Relaxed point defects in PrLuO3 (Pnma)

Each is one defect in a periodic cell, named by the atoms that it adds and removes. Nearby atoms may have rearranged, and its site needn't be the most stable one. Unless it was free, the lattice is the bulk crystal's, which may come from another functional.

One Lu vacancy (Lu15O48Pr16, net moment 1 μB), relaxed in r2SCAN:
79
Lattice="0 0 11.5188 -6.0065 8.3433 5.7594 0 -16.6867 -11.5188" pbc="T T T"
O -1.822 -12.106 -6.84
O -0.331 -14.673 -6.472
Pr -3.233 -10.458 -5.947
O -5.166 -9.332 -4.722
O -4.479 -8.185 -4.669
O -1.368 -7.819 -4.183
O -1.146 -13.122 -3.935
O -2.664 -10.442 -3.638
Pr -5.77 -6.294 -2.994
Lu -2.969 -12.503 -2.822
Pr -0.299 -10.488 -2.8
Lu -2.995 -8.427 -2.844
O -3.365 -6.33 -2.333
O -4.845 -8.931 -1.774
O -4.761 -3.707 -1.711
O -1.761 -11.775 -1.167
O -1.848 -8.804 -1.144
O -1.724 -3.501 -1.149
O -0.387 -6.255 -0.858
O -0.344 -14.438 -0.612
Pr -3.362 -10.362 -0.075
Pr -3.358 -2.07 -0.105
Lu -0.058 -12.45 0.028
Pr -2.746 -6.361 -0.023
Lu -5.955 -4.266 0.063
O -5.738 -2.154 0.669
O -4.063 -7.999 0.924
O -4.087 -4.761 1.054
O -4.269 0.376 1.176
O -1.23 -7.547 1.644
O -1.006 -4.401 1.768
O -1.108 -12.924 1.892
O -1.326 0.634 1.934
O -2.656 -10.476 2.15
O -2.703 -2.088 2.185
Pr -5.69 1.917 2.618
Lu -2.95 -8.356 2.795
Lu -3.001 -4.196 2.822
Lu -3.054 4.112 2.861
Pr -0.332 -10.603 3.016
Pr -0.406 -2.093 3.047
Lu -3.037 -0.024 2.977
Pr -5.688 -6.439 3.056
O -3.259 -6.26 3.532
O -3.443 2.085 3.715
O -4.807 -8.675 3.786
O -4.786 -3.632 4.013
O -4.891 -0.582 4.016
O -4.765 4.97 4.122
O -1.759 -9.018 4.501
O -1.779 -0.754 4.636
O -1.831 -3.799 4.684
O -0.323 -6.291 5.04
Lu -5.991 3.988 5.598
Lu -0.028 -8.405 5.674
Pr -3.348 -2.233 5.657
Pr -2.611 -6.152 5.79
Lu -5.989 0.02 5.788
Lu -0.032 -0.047 5.792
Pr -2.644 2.204 5.931
O -5.668 -2.014 6.527
O -4.127 -4.648 6.817
O -4.173 3.822 6.841
O -4.263 0.747 6.875
O -1.204 -4.85 7.48
O -1.185 0.48 7.555
O -2.714 -2.099 7.899
Pr -5.684 2.223 8.55
Lu -2.96 -4.17 8.622
Lu -3.115 -0.014 8.581
Pr -0.365 -1.834 8.887
O -3.347 2.093 9.312
O -4.87 -0.625 9.715
O -4.826 4.734 9.791
O -2.029 -0.451 10.393
Pr -2.494 1.68 11.589
Lu -5.933 4.161 11.596
O -5.682 6.214 12.311
O -4.202 3.404 12.692
